Relaxed point defects in GeIn2S2 (P-3m1)

Each is one defect in a periodic cell, named by the atoms that it adds and removes. Nearby atoms may have rearranged, and its site needn't be the most stable one. Unless it was free, the lattice is the bulk crystal's, which may come from another functional.

One interstitial Ge atom (Ge15In28S28, charge -4), loosely relaxed in r2SCAN+rVV10:
71
Lattice="7.8279 6.7792 0 9.7849 -3.3896 0 3.914 0 -19.4273" pbc="T T T"
Ge 7.844 2.286 -19.171
Ge 13.663 -1.153 -19.097
Ge 19.544 2.226 -19.089
Ge 15.704 2.332 -19.085
Ge 9.847 -1.127 -19.011
Ge 11.742 2.308 -19.017
Ge 13.754 5.637 -18.984
In 7.707 2.336 -16.588
In 13.493 -1.01 -16.499
In 15.833 2.752 -16.467
In 10.213 5.328 -16.472
In 9.391 -1.423 -16.357
In 11.666 2.202 -16.379
In 13.091 5.539 -16.399
S 15.539 0.289 -15.715
S 11.477 -0.06 -15.387
S 7.33 0.193 -15.349
S 18.111 3.085 -15.313
S 9.633 3.125 -15.243
S 13.655 3.322 -15.249
S 3.97 0.567 -14.843
Ge 5.864 1.484 -13.826
S 5.851 -0.594 -12.472
S 15.783 2.112 -12.285
S 9.789 -1.103 -12.188
S 9.872 5.67 -12.188
S 11.853 2.351 -12.139
S 13.654 -0.966 -11.934
S 7.975 2.301 -11.922
In 17.624 3.367 -11.138
In 13.974 3.653 -11.093
In 7.823 -0.092 -10.986
In 3.921 0.065 -11.003
In 9.968 3.461 -10.952
In 15.719 0.073 -10.884
In 11.665 0.176 -10.937
In 13.603 2.973 -8.295
In 17.582 3.288 -8.342
In 7.834 -0.179 -8.232
In 3.945 -0.137 -8.242
In 11.754 -0.046 -8.172
In 9.851 3.341 -8.193
In 5.849 3.289 -8.121
S 11.715 -2.39 -7.191
S 15.639 4.34 -7.166
S 5.903 0.973 -7.104
S 9.752 1.061 -7.087
S 7.852 4.452 -7.11
S 11.784 4.458 -7.045
S 13.697 0.738 -6.796
S 17.683 3.329 -4.29
S 5.94 3.412 -4.254
S 13.716 3.398 -4.289
S 7.834 0.002 -4.237
S 11.652 -0.038 -4.233
S 3.917 0.052 -4.236
S 9.832 3.343 -4.248
In 7.881 -2.303 -3.158
In 13.682 1.107 -3.208
In 1.937 1.111 -3.07
In 5.896 1.152 -3.091
In 7.896 4.492 -3.09
In 11.772 4.544 -3.134
In 9.766 1.121 -3.031
Ge 7.818 -2.282 -0.563
Ge 13.694 1.172 -0.61
Ge 1.959 1.114 -0.47
Ge 5.922 1.131 -0.494
Ge 7.872 4.573 -0.506
Ge 11.799 4.598 -0.548
Ge 9.804 1.175 -0.422

One interstitial Ge atom (Ge15In28S28, charge +1, atomic moments summing to 0.6 μB), relaxed in r2SCAN+rVV10:
71
Lattice="7.8279 6.7792 0 9.7849 -3.3896 0 3.914 0 -19.4273" pbc="T T T"
Ge 13.666 -1.138 -19.087
Ge 7.804 2.244 -19.065
Ge 13.67 5.623 -19.091
Ge 9.755 -1.148 -19.011
Ge 11.713 2.24 -19
Ge 15.626 2.25 -19.001
Ge 19.555 2.249 -19.002
In 13.636 -1.115 -16.495
In 7.821 2.24 -16.467
In 13.677 5.586 -16.499
In 9.793 -1.196 -16.379
In 11.712 2.233 -16.375
In 19.512 2.196 -16.366
In 15.61 2.3 -16.366
S 15.619 -0.055 -15.291
S 3.941 0.013 -15.292
S 7.761 -0.023 -15.29
S 11.742 -0.033 -15.244
S 9.734 3.328 -15.233
S 17.609 3.349 -15.202
S 13.645 3.414 -15.23
Ge 5.814 1.097 -13.73
S 11.709 2.273 -12.282
S 13.731 -1.158 -12.166
S 5.869 -1.098 -12.175
S 9.741 -1.129 -12.237
S 7.78 2.214 -12.17
S 15.672 2.187 -12.248
S 9.799 5.679 -12.24
In 11.685 0.043 -11.091
In 13.709 3.309 -11.107
In 9.808 3.416 -11.091
In 17.598 3.383 -11.097
In 3.875 -0.031 -10.966
In 7.862 -0.041 -10.958
In 15.654 0.019 -10.956
In 11.724 0.003 -8.279
In 9.775 3.369 -8.279
In 13.693 3.358 -8.292
In 17.607 3.38 -8.295
In 3.905 -0.012 -8.188
In 7.834 -0.025 -8.181
In 5.869 3.386 -8.178
S 11.713 -2.259 -7.132
S 5.87 1.11 -7.083
S 9.783 1.136 -7.096
S 13.673 1.11 -7.108
S 7.849 4.523 -7.121
S 11.741 4.482 -7.135
S 15.646 4.47 -7.124
S 3.897 0.005 -4.209
S 7.815 0.003 -4.196
S 11.721 0.013 -4.191
S 5.836 3.391 -4.2
S 9.759 3.407 -4.202
S 13.677 3.391 -4.219
S 17.59 3.387 -4.209
In 7.802 -2.267 -3.087
In 1.932 1.128 -3.098
In 5.853 1.126 -3.078
In 9.765 1.148 -3.08
In 13.675 1.143 -3.066
In 7.792 4.519 -3.084
In 11.731 4.519 -3.09
Ge 7.791 -2.266 -0.469
Ge 1.936 1.13 -0.484
Ge 5.861 1.12 -0.459
Ge 9.763 1.153 -0.466
Ge 7.791 4.503 -0.468
Ge 11.736 4.511 -0.473
Ge 13.679 1.147 -0.444

One interstitial Ge atom (Ge15In28S28, charge -1, atomic moments summing to 0.6 μB), loosely relaxed in r2SCAN+rVV10:
71
Lattice="7.8279 6.7792 0 9.7849 -3.3896 0 3.914 0 -19.4273" pbc="T T T"
Ge 9.802 -1.141 -19.074
Ge 7.823 2.244 -19.086
Ge 11.739 2.248 -19.077
Ge 15.656 2.235 -19.131
Ge 13.694 5.637 -19.09
Ge 13.706 -1.104 -19.008
Ge 19.534 2.232 -19.008
In 9.865 -1.156 -16.47
In 7.833 2.176 -16.474
In 11.744 2.246 -16.467
In 15.69 2.232 -16.533
In 13.803 -1.064 -16.364
In 9.725 5.512 -16.368
In 13.755 5.582 -16.444
S 7.909 -0.068 -15.358
S 13.745 3.286 -15.377
Ge 3.825 0.012 -15.263
S 11.758 0.028 -15.32
S 15.789 0.052 -15.3
S 9.758 3.244 -15.296
S 17.555 3.384 -15.339
S 4.994 -0.656 -13.554
S 9.765 -1.084 -12.315
S 13.597 -0.927 -12.321
S 7.767 2.268 -12.3
S 15.581 2.297 -12.322
S 11.641 2.351 -12.302
S 9.543 5.681 -12.308
In 3.772 0.09 -11.362
In 15.612 0.033 -11.151
In 11.662 0.098 -11.096
In 9.692 3.463 -11.132
In 17.462 3.466 -11.109
In 8.082 0.172 -10.953
In 13.635 3.103 -10.97
S 5.995 -1.189 -10.671
In 3.81 0.074 -8.535
In 11.703 0.046 -8.277
In 5.821 3.406 -8.347
In 9.762 3.419 -8.333
In 17.547 3.453 -8.324
In 7.9 0.083 -8.197
In 13.647 3.313 -8.213
S 5.794 1.123 -7.272
S 11.699 4.619 -7.261
S 11.672 -2.228 -7.178
S 15.598 4.546 -7.152
S 7.783 4.552 -7.226
S 13.689 1.038 -7.053
S 9.848 1.244 -7.032
S 3.9 0.025 -4.258
S 5.895 3.391 -4.262
S 7.812 -0.012 -4.241
S 11.728 -0.002 -4.245
S 9.773 3.431 -4.236
S 13.705 3.412 -4.231
S 17.603 3.397 -4.245
In 13.706 1.12 -3.155
In 7.841 -2.263 -3.074
In 1.942 1.13 -3.109
In 5.862 1.136 -3.124
In 9.77 1.148 -3.147
In 7.815 4.539 -3.091
In 11.74 4.548 -3.126
Ge 7.861 -2.266 -0.455
Ge 1.941 1.146 -0.495
Ge 5.875 1.132 -0.513
Ge 9.774 1.134 -0.541
Ge 13.713 1.126 -0.548
Ge 7.803 4.532 -0.478
Ge 11.761 4.531 -0.51

One interstitial Ge atom (Ge15In28S28, charge -3, atomic moments summing to 0.6 μB), relaxed in r2SCAN+rVV10:
71
Lattice="7.8279 6.7792 0 9.7849 -3.3896 0 3.914 0 -19.4273" pbc="T T T"
Ge 13.629 -1.137 -19.081
Ge 19.472 2.236 -19.087
Ge 7.793 2.299 -19.145
Ge 15.643 2.327 -19.144
Ge 9.773 -1.119 -19.037
Ge 11.699 2.327 -19.011
Ge 13.684 5.665 -19.017
In 7.751 2.266 -16.558
In 13.572 -0.999 -16.483
In 15.774 2.531 -16.546
In 10.13 5.398 -16.476
In 13.047 5.535 -16.462
In 9.598 -1.214 -16.385
In 11.688 2.296 -16.374
S 15.61 0.214 -15.599
S 7.468 0.053 -15.41
S 17.887 3.264 -15.4
S 11.606 0.027 -15.338
S 13.742 3.366 -15.297
S 9.632 3.193 -15.226
S 4.002 0.507 -14.891
Ge 5.919 1.354 -13.793
S 5.881 -0.669 -12.467
S 15.812 2.104 -12.279
S 9.831 -1.118 -12.195
S 11.884 2.345 -12.157
S 9.884 5.665 -12.215
S 13.73 -1.002 -11.99
S 7.981 2.264 -11.947
In 17.649 3.36 -11.118
In 14.001 3.615 -11.066
In 7.863 -0.128 -10.977
In 3.94 0.038 -11.004
In 11.725 0.155 -10.966
In 9.985 3.447 -10.976
In 15.755 0.063 -10.875
In 13.617 2.99 -8.267
In 17.602 3.287 -8.315
In 7.843 -0.191 -8.217
In 3.956 -0.137 -8.229
In 11.786 -0.05 -8.184
In 9.856 3.339 -8.201
In 5.872 3.29 -8.106
S 11.735 -2.384 -7.171
S 5.914 0.971 -7.09
S 9.777 1.055 -7.101
S 15.653 4.335 -7.136
S 7.871 4.446 -7.084
S 11.783 4.453 -7.03
S 13.714 0.759 -6.789
S 17.649 3.339 -4.263
S 13.713 3.406 -4.262
S 7.809 0.014 -4.219
S 11.623 -0.031 -4.242
S 3.899 0.061 -4.214
S 5.905 3.392 -4.22
S 9.811 3.365 -4.215
In 13.645 1.105 -3.225
In 7.868 -2.283 -3.134
In 11.699 -2.264 -3.077
In 5.875 1.144 -3.069
In 7.857 4.498 -3.085
In 11.765 4.554 -3.138
In 9.746 1.129 -3.046
Ge 13.646 1.166 -0.629
Ge 11.726 4.607 -0.55
Ge 7.778 -2.271 -0.534
Ge 1.916 1.142 -0.481
Ge 5.869 1.158 -0.472
Ge 7.802 4.586 -0.509
Ge 9.735 1.176 -0.441

One interstitial S atom (Ge14In28S29, charge +2), loosely relaxed in r2SCAN+rVV10:
71
Lattice="7.8279 6.7792 0 9.7849 -3.3896 0 3.914 0 -19.4273" pbc="T T T"
Ge 9.715 -1.06 -19.004
Ge 13.546 -0.965 -18.976
Ge 11.702 2.334 -19.047
Ge 15.621 2.283 -19.033
Ge 7.913 2.388 -18.956
Ge 19.59 2.377 -19.009
S 5.745 -0.212 -17.891
In 9.716 -1.092 -16.379
In 13.655 -1.06 -16.356
In 15.66 2.348 -16.415
In 19.622 2.304 -16.383
In 11.674 2.369 -16.423
In 7.819 2.312 -16.338
S 11.67 0.1 -15.314
S 15.632 0.067 -15.294
S 17.614 3.427 -15.293
S 13.672 3.352 -15.216
S 9.783 3.477 -15.221
S 3.695 0.189 -15.003
S 8.012 0.172 -15
In 13.681 5.784 -14.823
S 9.768 -1.158 -12.265
S 13.695 -1.107 -12.253
S 15.634 2.249 -12.269
S 11.699 2.264 -12.267
S 5.852 -1.123 -12.199
S 7.814 2.276 -12.232
S 9.748 5.642 -12.242
In 3.812 0.05 -11.085
In 7.895 0.038 -11.076
In 11.714 -0.004 -11.127
In 15.646 0.002 -11.076
In 13.671 3.292 -11.092
In 9.772 3.398 -11.069
In 17.571 3.373 -11.09
In 3.899 -0.018 -8.298
In 7.827 -0.03 -8.287
In 11.723 -0.036 -8.337
In 5.851 3.373 -8.29
In 9.769 3.353 -8.28
In 13.691 3.369 -8.298
In 17.611 3.363 -8.305
S 11.733 -2.282 -7.164
S 5.862 1.094 -7.175
S 9.787 1.085 -7.15
S 13.66 1.101 -7.177
S 11.737 4.5 -7.167
S 15.648 4.487 -7.167
S 7.813 4.496 -7.146
S 5.727 3.277 -4.367
S 9.773 3.289 -4.305
S 13.768 3.258 -4.344
S 3.846 -0.052 -4.184
S 7.768 -0.044 -4.243
S 17.602 3.378 -4.182
S 11.71 -0.205 -3.949
In 7.712 4.393 -3.376
In 11.803 4.384 -3.317
In 7.77 -2.297 -3.108
In 5.827 1.092 -3.12
In 9.713 1.065 -3.108
In 13.703 1.071 -3.067
In 1.923 0.876 -2.875
Ge 7.572 4.486 -0.764
Ge 11.928 4.456 -0.709
Ge 7.77 -2.157 -0.484
Ge 5.85 1.185 -0.499
Ge 9.738 1.255 -0.511
Ge 13.725 1.24 -0.447
Ge 9.746 5.315 -0.272
Ge 1.925 1.355 -0.179

One interstitial S atom (Ge14In28S29, charge +4), loosely relaxed in r2SCAN+rVV10:
71
Lattice="7.8279 6.7792 0 9.7849 -3.3896 0 3.914 0 -19.4273" pbc="T T T"
Ge 15.599 2.306 -18.955
Ge 9.873 -1.128 -18.944
Ge 19.553 2.098 -18.928
Ge 11.766 2.16 -18.9
Ge 13.709 -1.214 -18.793
Ge 7.913 2.255 -18.684
S 5.97 0.902 -18.294
In 9.804 -1.156 -16.318
In 11.705 2.269 -16.277
In 15.687 2.314 -16.344
In 9.798 5.613 -16.309
In 13.64 -1.057 -16.141
In 7.901 2.346 -16.056
S 15.645 0.067 -15.165
S 17.632 3.382 -15.202
S 11.664 0.039 -15.106
S 13.707 3.267 -15.125
S 3.748 0.082 -15.045
S 8 0.059 -15.036
S 9.887 3.458 -15.036
In 13.698 5.683 -14.758
S 15.609 2.264 -12.253
S 5.873 -1.115 -12.16
S 9.767 -1.123 -12.248
S 13.708 -1.094 -12.247
S 7.826 2.289 -12.225
S 11.713 2.323 -12.229
S 9.75 5.663 -12.234
In 11.727 0.033 -11.174
In 15.662 0.016 -11.069
In 3.821 0.063 -11.12
In 17.562 3.394 -11.148
In 7.901 0.067 -11.049
In 13.683 3.316 -11.029
In 9.765 3.425 -11.047
In 4.068 -0.081 -8.358
In 11.737 0.185 -8.398
In 17.44 3.297 -8.381
In 7.85 0.002 -8.262
In 5.883 3.384 -8.282
In 9.751 3.435 -8.258
In 13.707 3.409 -8.226
S 11.728 -2.263 -7.419
S 5.879 1.126 -7.126
S 9.789 1.149 -7.136
S 13.704 1.118 -7.147
S 11.734 4.531 -7.107
S 15.676 4.53 -7.088
S 7.807 4.55 -7.073
In 11.837 -2.15 -4.972
S 11.769 0.235 -4.403
S 3.979 -0.039 -4.167
S 7.798 0.007 -4.161
S 9.785 3.323 -4.184
S 13.773 3.313 -4.245
S 5.876 3.397 -4.231
S 17.786 3.472 -3.712
In 11.782 4.404 -3.154
In 7.691 -2.2 -3.023
In 9.795 1.037 -3.044
In 13.731 1.077 -3.038
In 5.85 1.19 -3.039
In 7.841 4.332 -2.989
Ge 11.173 -2.345 -1.802
Ge 11.884 4.527 -0.531
Ge 7.878 -2.415 -0.406
Ge 9.821 1.028 -0.41
Ge 5.847 1.131 -0.415
Ge 13.591 1.063 -0.404
Ge 7.866 4.441 -0.361
Ge 9.84 5.877 -0.41

One interstitial S atom (Ge14In28S29, charge -2), loosely relaxed in r2SCAN+rVV10:
71
Lattice="7.8279 6.7792 0 9.7849 -3.3896 0 3.914 0 -19.4273" pbc="T T T"
Ge 15.654 2.241 -19.182
Ge 9.786 -1.163 -19.106
Ge 7.812 2.26 -19.123
Ge 11.765 2.261 -19.101
Ge 13.708 -0.997 -18.916
Ge 19.434 2.192 -18.903
Ge 13.81 5.566 -18.922
S 3.913 0.025 -17.344
In 9.739 -1.141 -16.485
In 11.776 2.2 -16.478
In 15.667 2.242 -16.539
In 7.866 2.286 -16.501
In 13.716 -1.202 -16.105
In 9.854 5.687 -16.11
In 13.632 5.667 -16.137
S 15.752 0.03 -15.264
S 7.857 0.062 -15.264
S 9.838 3.309 -15.26
S 13.715 3.286 -15.269
S 17.536 3.418 -15.262
S 11.664 -0.029 -15.247
S 3.917 -0.023 -14.363
S 9.853 -1.131 -12.214
S 13.697 -0.865 -12.207
S 7.785 2.194 -12.197
S 15.654 2.25 -12.242
S 11.683 2.324 -12.201
S 9.549 5.514 -12.201
S 13.933 5.506 -12.194
In 3.912 -0.008 -11.746
In 7.914 -0.037 -11.018
In 15.697 0.042 -11.033
In 11.719 0.084 -11.03
In 9.701 3.332 -11.01
In 13.711 3.306 -11.043
In 17.542 3.405 -11.045
In 3.93 0.006 -8.784
In 11.737 0.013 -8.256
In 5.89 3.403 -8.26
In 13.72 3.376 -8.269
In 17.607 3.394 -8.274
In 7.856 -0.004 -8.244
In 9.778 3.381 -8.239
S 11.845 -2.318 -7.316
S 5.791 1.075 -7.304
S 11.758 4.625 -7.312
S 9.793 1.128 -7.075
S 13.705 1.122 -7.117
S 7.833 4.533 -7.109
S 15.667 4.512 -7.111
S 11.705 -0.047 -4.294
S 13.745 3.404 -4.292
S 9.76 3.47 -4.287
S 7.79 -0.019 -4.236
S 3.888 0.055 -4.232
S 5.919 3.392 -4.234
S 17.606 3.403 -4.182
In 13.673 1.111 -3.211
In 9.77 1.18 -3.215
In 11.774 4.532 -3.188
In 5.861 1.138 -3.084
In 7.827 -2.26 -2.999
In 1.934 1.133 -3
In 7.83 4.548 -2.987
Ge 9.777 1.148 -0.622
Ge 13.697 1.122 -0.615
Ge 11.767 4.521 -0.597
Ge 5.882 1.133 -0.474
Ge 7.892 -2.274 -0.377
Ge 1.91 1.099 -0.385
Ge 7.815 4.595 -0.358

One interstitial S atom (Ge14In28S29, charge -4), loosely relaxed in r2SCAN+rVV10:
71
Lattice="7.8279 6.7792 0 9.7849 -3.3896 0 3.914 0 -19.4273" pbc="T T T"
Ge 9.851 -1.098 -19.194
Ge 7.851 2.287 -19.183
Ge 11.876 2.347 -19.179
Ge 15.707 2.386 -19.239
Ge 19.717 2.379 -18.973
Ge 13.961 5.763 -18.912
Ge 13.902 -0.956 -18.838
S 5.08 0.566 -17.034
In 9.619 -1.145 -16.583
In 7.503 2.044 -16.597
In 11.682 2.273 -16.579
In 15.563 2.331 -16.615
In 19.56 2.267 -16.336
In 13.676 -1.242 -15.485
S 9.655 3.277 -15.525
S 11.542 0.032 -15.396
S 17.483 3.424 -15.395
S 15.786 0.204 -15.268
S 13.613 3.263 -15.245
In 13.485 5.755 -15.197
S 7.975 0.044 -15.066
S 11.156 6.564 -14.434
S 13.65 -0.684 -12.69
S 5.831 -1.12 -12.263
S 9.768 -1.148 -12.26
S 7.824 2.288 -12.213
S 11.611 2.391 -12.218
S 15.589 2.397 -12.212
S 9.612 5.642 -11.947
In 11.73 0.058 -11.23
In 15.581 0.052 -11.248
In 7.806 0.001 -11.146
In 3.858 0.398 -11.087
In 13.584 3.439 -11.049
In 9.72 3.423 -10.884
In 17.486 3.452 -10.948
In 5.829 3.148 -8.48
In 7.768 -0.167 -8.365
In 11.764 -0.212 -8.432
In 3.834 -0.569 -8.334
In 13.626 3.231 -8.257
In 17.557 3.289 -8.199
In 9.829 3.204 -8.135
S 13.721 0.889 -7.279
S 5.832 0.959 -7.282
S 11.744 -2.391 -7.206
S 9.767 0.842 -7.218
S 7.749 4.339 -7.232
S 15.56 4.404 -7.128
S 11.773 3.947 -6.76
S 4.039 0.077 -4.377
S 7.898 0.003 -4.262
S 11.877 0.123 -4.305
S 13.936 3.391 -4.271
S 17.676 3.44 -4.281
S 9.759 3.52 -4.299
S 5.962 3.442 -4.213
In 11.88 4.537 -3.333
In 2.062 1.197 -3.228
In 9.859 1.229 -3.231
In 5.955 1.158 -3.127
In 7.967 -2.215 -2.997
In 13.812 1.183 -3.047
In 7.884 4.62 -3.003
Ge 1.977 1.19 -0.652
Ge 11.815 4.643 -0.743
Ge 9.883 1.161 -0.648
Ge 5.965 1.225 -0.519
Ge 8.054 -2.095 -0.378
Ge 13.846 1.241 -0.426
Ge 8.036 4.699 -0.394

One interstitial S atom (Ge14In28S29, charge +3, atomic moments summing to 0.6 μB), loosely relaxed in r2SCAN+rVV10:
71
Lattice="7.8279 6.7792 0 9.7849 -3.3896 0 3.914 0 -19.4273" pbc="T T T"
Ge 13.745 -1.269 -18.974
Ge 15.562 2.304 -18.972
Ge 9.801 -1.135 -18.919
Ge 19.504 2.106 -18.922
Ge 11.737 2.17 -18.92
Ge 7.888 2.225 -18.682
S 6.006 0.817 -18.262
In 15.675 2.322 -16.358
In 9.784 -1.138 -16.299
In 13.653 -1.036 -16.323
In 11.686 2.262 -16.295
In 9.787 5.625 -16.302
In 7.902 2.365 -16.059
S 15.623 0.068 -15.191
S 17.612 3.389 -15.194
S 11.697 0.025 -15.144
S 3.743 0.134 -15.091
S 13.687 3.294 -15.147
S 7.992 0.081 -14.998
S 9.891 3.467 -15.023
In 13.673 5.715 -14.799
S 5.853 -1.104 -12.171
S 9.786 -1.133 -12.233
S 13.707 -1.094 -12.239
S 7.828 2.288 -12.237
S 11.719 2.289 -12.203
S 15.645 2.285 -12.242
S 9.752 5.671 -12.219
In 11.736 0.008 -11.117
In 15.667 0.025 -11.086
In 3.818 0.072 -11.085
In 7.897 0.058 -11.069
In 9.765 3.421 -11.053
In 17.584 3.402 -11.084
In 13.694 3.325 -11.046
In 4.014 -0.04 -8.305
In 7.847 -0.005 -8.281
In 11.749 0.111 -8.328
In 17.524 3.34 -8.297
In 5.907 3.405 -8.305
In 9.756 3.415 -8.27
In 13.722 3.412 -8.252
S 11.752 -2.256 -7.208
S 5.899 1.148 -7.156
S 13.732 1.129 -7.166
S 9.779 1.14 -7.144
S 7.825 4.537 -7.073
S 11.74 4.514 -7.141
S 15.67 4.536 -7.09
In 11.984 -2.124 -4.642
S 11.787 0.336 -4.481
S 4.2 -0.156 -4.43
S 13.778 3.304 -4.23
S 5.844 3.361 -4.204
S 9.758 3.362 -4.173
S 7.833 -0.015 -4.14
S 17.722 3.444 -3.719
In 11.789 4.431 -3.164
In 9.823 1.063 -3.064
In 7.687 -2.22 -2.976
In 5.853 1.129 -3.041
In 13.708 1.08 -3.019
In 7.795 4.344 -2.974
Ge 11.212 -2.348 -1.861
Ge 11.834 4.531 -0.539
Ge 7.798 -2.393 -0.36
Ge 9.786 1.033 -0.433
Ge 13.556 1.04 -0.387
Ge 5.82 1.114 -0.412
Ge 7.825 4.459 -0.354
Ge 9.803 5.876 -0.424

One interstitial S atom (Ge14In28S29, charge -1, atomic moments summing to 0.6 μB), loosely relaxed in r2SCAN+rVV10:
71
Lattice="7.8279 6.7792 0 9.7849 -3.3896 0 3.914 0 -19.4273" pbc="T T T"
Ge 13.705 -1.117 -19.066
Ge 7.796 2.25 -19.082
Ge 11.743 2.326 -19.08
Ge 9.77 -1.101 -19.014
Ge 15.616 2.258 -19.028
Ge 19.572 2.286 -19.023
S 12.987 6.176 -17.364
In 7.835 2.155 -16.457
In 11.777 2.291 -16.459
In 13.772 -1.304 -16.439
In 9.793 -1.163 -16.387
In 15.637 2.202 -16.408
In 9.913 5.686 -16.391
S 11.789 0.001 -15.413
S 9.801 3.391 -15.362
S 15.699 -0.095 -15.321
S 17.587 3.336 -15.33
S 8.085 0.09 -15.054
S 13.71 3.113 -15.087
In 13.65 5.663 -15.012
S 3.537 0.209 -14.806
S 5.86 -1.14 -12.253
S 9.787 -1.151 -12.225
S 13.693 -1.104 -12.184
S 7.815 2.249 -12.225
S 15.651 2.233 -12.24
S 11.694 2.26 -12.249
S 9.735 5.624 -12.198
In 3.86 0.007 -11.079
In 7.854 -0.005 -11.076
In 11.722 0.015 -11.074
In 15.664 -0.008 -11.057
In 13.68 3.331 -11.1
In 9.76 3.369 -11.059
In 17.575 3.378 -11.067
In 3.875 -0.004 -8.289
In 7.834 -0.002 -8.296
In 11.725 0.018 -8.284
In 5.869 3.379 -8.277
In 9.77 3.378 -8.278
In 13.667 3.352 -8.309
In 17.594 3.392 -8.285
S 5.861 1.102 -7.176
S 11.734 4.511 -7.163
S 15.615 4.508 -7.179
S 11.702 -2.241 -7.138
S 9.778 1.133 -7.12
S 13.7 1.095 -7.131
S 7.82 4.521 -7.137
S 3.906 0.025 -4.265
S 11.715 0.131 -4.319
S 5.761 3.391 -4.299
S 9.756 3.447 -4.263
S 17.548 3.456 -4.291
S 7.798 0.039 -4.237
S 13.673 3.43 -4.231
In 11.714 -2.153 -3.271
In 7.728 4.545 -3.243
In 7.791 -2.216 -3.084
In 5.841 1.162 -3.096
In 9.755 1.186 -3.123
In 13.658 1.173 -3.072
In 11.713 4.554 -3.103
Ge 1.947 1.252 -0.688
Ge 7.74 4.542 -0.657
Ge 7.816 -2.221 -0.471
Ge 5.873 1.169 -0.481
Ge 9.761 1.16 -0.509
Ge 11.774 4.528 -0.486
Ge 13.695 1.171 -0.444
Ge 9.736 5.704 -0.007

In in place of one Ge atom (Ge13In29S28, charge -1), relaxed in r2SCAN+rVV10:
70
Lattice="7.8279 6.7792 0 9.7849 -3.3896 0 3.914 0 -19.4273" pbc="T T T"
Ge 9.765 -1.12 -19.039
In 13.703 -1.135 -18.951
Ge 7.86 2.188 -19.034
Ge 11.78 2.305 -19.034
Ge 15.68 2.258 -19.039
Ge 19.508 2.252 -19.039
Ge 13.694 5.615 -19.035
In 9.8 -1.126 -16.415
In 7.817 2.243 -16.412
In 11.757 2.226 -16.411
In 15.676 2.225 -16.416
In 19.59 2.259 -16.416
In 13.683 5.634 -16.411
In 13.711 -1.149 -16.231
S 7.819 -0.023 -15.273
S 9.793 3.37 -15.295
S 13.719 3.36 -15.278
S 17.627 3.386 -15.278
S 3.916 -0.093 -15.167
S 11.687 0.017 -15.174
S 15.731 0.017 -15.171
S 5.864 -1.125 -12.271
S 9.766 -1.131 -12.275
S 13.685 -1.127 -12.277
S 7.824 2.255 -12.274
S 11.73 2.273 -12.276
S 15.64 2.273 -12.274
S 9.758 5.652 -12.273
In 3.896 -0.005 -11.142
In 7.818 -0.002 -11.123
In 11.723 0.005 -11.149
In 15.65 0.003 -11.149
In 9.772 3.391 -11.132
In 13.684 3.395 -11.129
In 17.593 3.392 -11.125
In 3.916 0.006 -8.351
In 11.745 0.004 -8.358
In 5.872 3.39 -8.358
In 7.834 0.001 -8.334
In 9.785 3.393 -8.343
In 13.702 3.394 -8.341
In 17.611 3.392 -8.336
S 11.746 -2.255 -7.207
S 5.873 1.132 -7.207
S 9.794 1.131 -7.202
S 13.702 1.125 -7.213
S 7.824 4.515 -7.205
S 11.743 4.524 -7.209
S 15.655 4.519 -7.19
S 3.96 0.002 -4.246
S 7.84 0.017 -4.212
S 11.74 0.007 -4.207
S 5.868 3.409 -4.21
S 13.664 3.378 -4.242
S 17.609 3.419 -4.204
S 9.775 3.45 -4.245
In 7.789 -2.26 -3.078
In 1.995 1.121 -3.081
In 5.885 1.144 -3.065
In 13.691 1.137 -3.056
In 9.789 1.186 -3.085
In 7.822 4.546 -3.065
In 11.74 4.535 -3.068
Ge 7.748 -2.286 -0.486
Ge 2.036 1.078 -0.489
Ge 9.808 1.222 -0.493
Ge 13.688 1.072 -0.438
Ge 5.942 1.153 -0.447
Ge 11.746 4.526 -0.443
Ge 7.793 4.571 -0.448

In in place of one S atom (Ge14In29S27, charge +1), relaxed in r2SCAN+rVV10:
70
Lattice="7.8279 6.7792 0 9.7849 -3.3896 0 3.914 0 -19.4273" pbc="T T T"
Ge 13.703 -1.235 -19.208
Ge 9.803 -1.229 -18.951
Ge 11.741 2.147 -18.96
Ge 15.649 2.136 -18.96
Ge 7.799 2.164 -18.957
Ge 19.557 2.153 -18.991
Ge 13.699 5.546 -18.981
In 13.706 -1.312 -16.656
In 9.741 5.485 -16.378
In 13.75 5.516 -16.369
In 9.813 -1.307 -16.319
In 7.826 2.089 -16.323
In 15.607 2.13 -16.322
In 11.757 2.153 -16.326
S 3.913 -0.104 -15.346
S 7.874 -0.155 -15.184
S 11.901 -0.206 -15.218
S 15.513 -0.219 -15.214
S 9.765 3.24 -15.202
S 17.595 3.222 -15.197
S 13.683 3.282 -15.179
In 13.675 -1.177 -13.198
S 6.021 -1.08 -12.331
S 15.679 2.506 -12.263
S 9.715 5.666 -12.304
S 7.497 2.412 -12.171
S 11.616 2.503 -12.211
S 10.091 -0.913 -12.142
In 3.947 0.004 -11.345
In 7.913 0.122 -11.135
In 9.551 3.477 -11.08
In 13.678 3.535 -11.102
In 17.674 3.557 -11.104
In 15.292 0.345 -11.007
In 12.054 0.362 -10.97
In 3.936 0.166 -8.489
In 7.884 0.105 -8.343
In 9.741 3.496 -8.302
In 13.718 3.499 -8.308
In 17.633 3.505 -8.318
In 11.773 0.178 -8.198
In 5.864 3.574 -8.235
S 5.875 1.226 -7.272
S 11.732 4.694 -7.297
S 11.809 -2.155 -7.228
S 7.849 -2.139 -7.174
S 9.767 1.259 -7.108
S 7.843 4.664 -7.109
S 13.708 1.308 -7.038
S 3.954 -0.058 -4.182
S 7.813 -0.017 -4.16
S 11.735 -0.036 -4.184
S 13.666 3.35 -4.182
S 9.799 3.401 -4.177
S 17.607 3.351 -4.161
S 5.867 3.344 -4.133
In 7.798 -2.3 -3.088
In 1.988 1.076 -3.1
In 9.784 1.129 -3.092
In 5.862 1.086 -3.002
In 13.681 1.093 -3.049
In 7.831 4.481 -3.03
In 11.752 4.486 -3.003
Ge 7.796 -2.368 -0.477
Ge 2.002 1.017 -0.488
Ge 9.786 1.089 -0.475
Ge 5.862 1.05 -0.375
Ge 13.692 1.039 -0.423
Ge 7.829 4.43 -0.404
Ge 11.758 4.428 -0.375
